Relaxed structures: P63/mmc MoTe2(0001) on F-43m CdTe(110)

11 cells of MoTe2(0001) on 4 of CdTe(110), with [5-4-10] along [1-10]; the film is strained by +3.6% and −2.9% in the plane and +0.1% along its normal. The learned potential PET-MAD placed the film on the substrate, for up to three pairs of terminations. DFT then relaxed up to 6 Å on each side of the interface, with the rest of the substrate held and the rest of the film rigid, and the same atoms of each slab alone.

The interface (40 Cd, 44 Mo and 128 Te atoms), relaxed in r2SCAN+rVV10:
212
Lattice="9.2304 0 0 0 13.0538 0 0 0 64" pbc="T T F"
Te 4.613 5.041 7.286
Te 9.228 5.041 7.286
Te 4.613 11.568 7.286
Te 9.228 11.568 7.286
Cd 2.304 3.733 8.092
Cd 6.919 3.733 8.092
Cd 2.304 10.26 8.092
Cd 6.919 10.26 8.092
Cd 4.614 6.459 9.706
Cd 9.229 6.459 9.706
Cd 4.614 12.986 9.706
Cd 9.229 12.986 9.706
Te 2.305 1.579 9.834
Te 6.92 1.579 9.834
Te 2.305 8.106 9.834
Te 6.92 8.106 9.834
Cd 2.308 3.264 12.097
Cd 6.923 3.264 12.097
Te 0 4.895 12.097
Te 4.615 4.895 12.097
Cd 2.308 9.79 12.097
Cd 6.923 9.79 12.097
Te 0 11.422 12.097
Te 4.615 11.422 12.097
Cd 0 0 14.404
Cd 4.615 0 14.404
Te 2.308 1.632 14.404
Te 6.923 1.632 14.404
Cd 0 6.527 14.404
Cd 4.615 6.527 14.404
Te 2.308 8.159 14.404
Te 6.923 8.159 14.404
Cd 2.308 3.264 16.712
Cd 6.923 3.264 16.712
Te 0 4.895 16.712
Te 4.615 4.895 16.712
Cd 2.308 9.79 16.712
Cd 6.923 9.79 16.712
Te 0 11.422 16.712
Te 4.615 11.422 16.712
Cd 0 0 19.02
Cd 4.615 0 19.02
Te 2.308 1.632 19.02
Te 6.923 1.632 19.02
Cd 0 6.527 19.02
Cd 4.615 6.527 19.02
Te 2.308 8.159 19.02
Te 6.923 8.159 19.02
Cd 2.308 3.264 21.327
Cd 6.923 3.264 21.327
Te 0 4.895 21.327
Te 4.615 4.895 21.327
Cd 2.308 9.79 21.327
Cd 6.923 9.79 21.327
Te 0 11.422 21.327
Te 4.615 11.422 21.327
Cd 0 0 23.635
Cd 4.615 0 23.635
Te 2.308 1.632 23.635
Te 6.923 1.632 23.635
Cd 0 6.527 23.635
Cd 4.615 6.527 23.635
Te 2.308 8.159 23.635
Te 6.923 8.159 23.635
Te 4.613 4.853 25.916
Te 9.221 4.855 25.913
Te 4.631 11.389 25.902
Te 9.229 11.363 25.887
Cd 2.296 3.209 26
Cd 6.913 3.195 26.014
Cd 6.924 9.721 26.006
Cd 2.331 9.758 25.958
Cd 4.55 0.439 27.7
Cd 9.182 0.414 27.674
Cd 0.058 6.99 27.681
Cd 4.671 6.967 27.711
Te 6.879 1.742 28.409
Te 2.239 1.773 28.406
Te 6.978 8.318 28.422
Te 2.367 8.352 28.36
Te 0.312 0.917 31.882
Te 3.704 2.115 31.898
Te 7.037 3.321 31.908
Te 1.162 4.489 31.885
Te 4.522 5.676 31.886
Te 7.883 6.838 31.912
Te 5.34 9.225 31.896
Te 8.713 10.407 31.869
Te 2.835 11.597 31.869
Te 6.185 12.78 31.883
Te 1.983 8.018 31.952
Mo 2.311 0.532 33.656
Mo 5.682 1.72 33.677
Mo 9.028 2.91 33.672
Mo 3.149 4.1 33.674
Mo 6.496 5.287 33.697
Mo 0.623 6.446 33.713
Mo 3.991 7.647 33.694
Mo 7.343 8.842 33.669
Mo 1.462 10.036 33.678
Mo 4.815 11.214 33.674
Mo 8.176 12.389 33.664
Te 0.322 0.912 35.447
Te 3.682 2.102 35.452
Te 7.043 3.293 35.47
Te 1.167 4.46 35.479
Te 4.509 5.662 35.48
Te 7.863 6.863 35.481
Te 1.997 8.049 35.478
Te 5.358 9.235 35.465
Te 8.706 10.416 35.46
Te 2.833 11.61 35.459
Te 6.196 12.782 35.459
Te 2.339 0.538 38.96
Te 5.695 1.725 38.96
Te 9.052 2.912 38.96
Te 3.178 4.098 38.96
Te 6.535 5.285 38.96
Te 0.661 6.472 38.96
Te 4.017 7.659 38.96
Te 7.374 8.845 38.96
Te 1.5 10.032 38.96
Te 4.856 11.219 38.96
Te 8.213 12.405 38.96
Mo 0.354 0.93 40.752
Mo 3.711 2.116 40.752
Mo 7.067 3.303 40.752
Mo 1.193 4.49 40.752
Mo 4.55 5.676 40.752
Mo 7.907 6.863 40.752
Mo 2.033 8.05 40.752
Mo 5.389 9.236 40.752
Mo 8.746 10.423 40.752
Mo 2.872 11.61 40.752
Mo 6.228 12.797 40.752
Te 2.335 0.538 42.545
Te 5.692 1.725 42.545
Te 9.048 2.912 42.545
Te 3.174 4.098 42.545
Te 6.531 5.285 42.545
Te 0.657 6.472 42.545
Te 4.013 7.659 42.545
Te 7.37 8.845 42.545
Te 1.496 10.032 42.545
Te 4.853 11.219 42.545
Te 8.209 12.405 42.545
Te 0.346 0.925 46.081
Te 3.703 2.112 46.081
Te 7.059 3.299 46.081
Te 1.185 4.485 46.081
Te 4.542 5.672 46.081
Te 7.899 6.859 46.081
Te 2.025 8.046 46.081
Te 5.381 9.232 46.081
Te 8.738 10.419 46.081
Te 2.864 11.606 46.081
Te 6.22 12.792 46.081
Mo 2.329 0.535 47.874
Mo 5.685 1.721 47.874
Mo 9.042 2.908 47.874
Mo 3.168 4.095 47.874
Mo 6.524 5.282 47.874
Mo 0.65 6.468 47.874
Mo 4.007 7.655 47.874
Mo 7.363 8.842 47.874
Mo 1.489 10.028 47.874
Mo 4.846 11.215 47.874
Mo 8.203 12.402 47.874
Te 0.347 0.926 49.666
Te 3.703 2.113 49.666
Te 7.06 3.3 49.666
Te 1.186 4.486 49.666
Te 4.542 5.673 49.666
Te 7.899 6.86 49.666
Te 2.025 8.047 49.666
Te 5.381 9.233 49.666
Te 8.738 10.42 49.666
Te 2.864 11.607 49.666
Te 6.22 12.793 49.666
Te 2.371 0.57 53.156
Te 5.728 1.757 53.156
Te 9.084 2.944 53.156
Te 3.21 4.131 53.156
Te 6.567 5.317 53.156
Te 0.693 6.504 53.156
Te 4.049 7.691 53.156
Te 7.406 8.877 53.156
Te 1.532 10.064 53.156
Te 4.888 11.251 53.156
Te 8.245 12.437 53.156
Mo 0.383 0.96 54.946
Mo 3.74 2.147 54.946
Mo 7.096 3.334 54.946
Mo 1.222 4.521 54.946
Mo 4.579 5.707 54.946
Mo 7.936 6.894 54.946
Mo 2.062 8.081 54.946
Mo 5.418 9.267 54.946
Mo 8.775 10.454 54.946
Mo 2.901 11.641 54.946
Mo 6.257 12.828 54.946
Te 2.368 0.57 56.734
Te 5.725 1.757 56.734
Te 9.081 2.944 56.734
Te 3.207 4.13 56.734
Te 6.564 5.317 56.734
Te 0.69 6.504 56.734
Te 4.046 7.691 56.734
Te 7.403 8.877 56.734
Te 1.529 10.064 56.734
Te 4.886 11.251 56.734
Te 8.242 12.437 56.734

The strained slab of P63/mmc MoTe2(0001) alone (44 Mo and 88 Te atoms), relaxed in r2SCAN+rVV10:
132
Lattice="9.2304 0 0 0 13.0538 0 0 0 38.4" pbc="T T F"
Te 0.344 0.904 6.785
Te 3.701 2.091 6.785
Te 7.057 3.278 6.785
Te 1.184 4.464 6.785
Te 4.54 5.651 6.785
Te 7.897 6.838 6.785
Te 2.023 8.024 6.785
Te 5.379 9.211 6.785
Te 8.736 10.398 6.785
Te 2.862 11.585 6.785
Te 6.218 12.771 6.785
Mo 2.327 0.517 8.572
Mo 5.684 1.704 8.572
Mo 9.04 2.891 8.572
Mo 3.166 4.077 8.572
Mo 6.523 5.264 8.572
Mo 0.649 6.451 8.572
Mo 4.005 7.637 8.572
Mo 7.362 8.824 8.572
Mo 1.488 10.011 8.572
Mo 4.844 11.197 8.572
Mo 8.201 12.384 8.572
Te 0.343 0.906 10.362
Te 3.7 2.092 10.362
Te 7.056 3.279 10.362
Te 1.182 4.466 10.362
Te 4.539 5.652 10.362
Te 7.895 6.839 10.362
Te 2.021 8.026 10.362
Te 5.378 9.213 10.362
Te 8.734 10.399 10.362
Te 2.861 11.586 10.362
Te 6.217 12.773 10.362
Te 2.336 0.55 13.841
Te 5.693 1.737 13.841
Te 9.049 2.923 13.841
Te 3.175 4.11 13.841
Te 6.532 5.297 13.841
Te 0.658 6.484 13.841
Te 4.015 7.67 13.841
Te 7.371 8.857 13.841
Te 1.497 10.044 13.841
Te 4.854 11.23 13.841
Te 8.21 12.417 13.841
Mo 0.352 0.941 15.633
Mo 3.708 2.128 15.633
Mo 7.065 3.314 15.633
Mo 1.191 4.501 15.633
Mo 4.547 5.688 15.633
Mo 7.904 6.875 15.633
Mo 2.03 8.061 15.633
Mo 5.387 9.248 15.633
Mo 8.743 10.435 15.633
Mo 2.869 11.621 15.633
Mo 6.226 12.808 15.633
Te 2.333 0.55 17.426
Te 5.689 1.737 17.426
Te 9.046 2.923 17.426
Te 3.172 4.11 17.426
Te 6.528 5.297 17.426
Te 0.654 6.484 17.426
Te 4.011 7.67 17.426
Te 7.367 8.857 17.426
Te 1.493 10.044 17.426
Te 4.85 11.23 17.426
Te 8.206 12.417 17.426
Te 0.344 0.937 20.963
Te 3.7 2.124 20.963
Te 7.057 3.31 20.963
Te 1.183 4.497 20.963
Te 4.539 5.684 20.963
Te 7.896 6.87 20.963
Te 2.022 8.057 20.963
Te 5.379 9.244 20.963
Te 8.735 10.431 20.963
Te 2.861 11.617 20.963
Te 6.218 12.804 20.963
Mo 2.326 0.546 22.755
Mo 5.683 1.733 22.755
Mo 9.039 2.92 22.755
Mo 3.165 4.106 22.755
Mo 6.522 5.293 22.755
Mo 0.648 6.48 22.755
Mo 4.004 7.667 22.755
Mo 7.361 8.853 22.755
Mo 1.487 10.04 22.755
Mo 4.843 11.227 22.755
Mo 8.2 12.413 22.755
Te 0.344 0.938 24.547
Te 3.7 2.125 24.547
Te 7.057 3.311 24.547
Te 1.183 4.498 24.547
Te 4.54 5.685 24.547
Te 7.896 6.872 24.547
Te 2.022 8.058 24.547
Te 5.379 9.245 24.547
Te 8.735 10.432 24.547
Te 2.861 11.618 24.547
Te 6.218 12.805 24.547
Te 2.368 0.582 28.037
Te 5.725 1.769 28.037
Te 9.081 2.955 28.037
Te 3.208 4.142 28.037
Te 6.564 5.329 28.037
Te 0.69 6.516 28.037
Te 4.047 7.702 28.037
Te 7.403 8.889 28.037
Te 1.529 10.076 28.037
Te 4.886 11.262 28.037
Te 8.242 12.449 28.037
Mo 0.381 0.972 29.827
Mo 3.737 2.159 29.827
Mo 7.094 3.345 29.827
Mo 1.22 4.532 29.827
Mo 4.576 5.719 29.827
Mo 7.933 6.906 29.827
Mo 2.059 8.092 29.827
Mo 5.416 9.279 29.827
Mo 8.772 10.466 29.827
Mo 2.898 11.652 29.827
Mo 6.255 12.839 29.827
Te 2.365 0.582 31.615
Te 5.722 1.769 31.615
Te 9.079 2.955 31.615
Te 3.205 4.142 31.615
Te 6.561 5.329 31.615
Te 0.687 6.516 31.615
Te 4.044 7.702 31.615
Te 7.4 8.889 31.615
Te 1.526 10.076 31.615
Te 4.883 11.262 31.615
Te 8.239 12.449 31.615
